Relaxed point defects in NdB6 (Pm-3m)

Each is one defect in a periodic cell, named by the atoms that it adds and removes. Nearby atoms may have rearranged, and its site needn't be the most stable one. Unless it was free, the lattice is the bulk crystal's, which may come from another functional.

One interstitial H atom (B48HNd8), relaxed in PBEsol with the lattice free:
57
Lattice="-8.2466 0 0 0 0 8.217 8.2467 8.2467 8.217" pbc="T T T"
H -4.127 0.022 2.036
B -6.217 0.849 2.036
B -2.038 0.849 2.036
B -2.071 2.078 3.267
B 2.063 2.078 3.267
Nd -4.127 0.022 4.078
Nd -0.004 0.022 4.09
B -2.062 2.087 4.91
B 2.054 2.087 4.91
B -6.191 0.846 6.144
B -2.063 0.846 6.144
B -4.952 2.086 6.144
B -3.303 2.086 6.144
B -0.827 2.083 6.144
B 0.819 2.083 6.144
B -2.066 3.322 6.144
B 2.058 3.322 6.144
B -2.066 4.968 6.144
B 2.058 4.968 6.144
B -2.062 2.087 7.378
B 2.054 2.087 7.378
B 2.054 6.203 7.378
B 6.185 6.203 7.378
Nd -4.127 0.022 8.211
Nd -0.004 0.022 8.198
Nd -0.004 4.145 8.159
Nd 4.119 4.145 8.198
B -2.071 2.078 9.021
B 2.063 2.078 9.021
B 2.063 6.212 9.021
B 6.176 6.212 9.021
B -4.955 2.111 10.253
B -3.3 2.111 10.253
B -0.825 2.096 10.253
B 0.817 2.096 10.253
B -2.053 3.324 10.253
B 2.045 3.324 10.253
B -2.053 4.966 10.253
B 2.045 4.966 10.253
B -0.825 6.194 10.253
B 0.817 6.194 10.253
B 3.292 6.179 10.253
B 4.947 6.179 10.253
B 2.03 7.441 10.253
B 6.209 7.441 10.253
B 2.063 6.212 11.484
B 6.176 6.212 11.484
Nd -0.004 4.145 12.346
Nd 4.119 4.145 12.307
B 2.054 6.203 13.127
B 6.185 6.203 13.127
B -0.827 6.207 14.361
B 0.819 6.207 14.361
B 3.295 6.205 14.361
B 4.944 6.205 14.361
B 2.055 7.444 14.361
B 6.183 7.444 14.361
